Relaxed crystal structures

Al2WO6 (P-31m), relaxed in HSE06:
{"group": "P-31m", "cell": {"a": 4.744, "c": 4.267}, "sites": [["Al", "2c", "1/3", "2/3", 0], ["W", "1b", 0, 0, 0.5], ["O", "6k", 0.33, 0, 0.241]]}
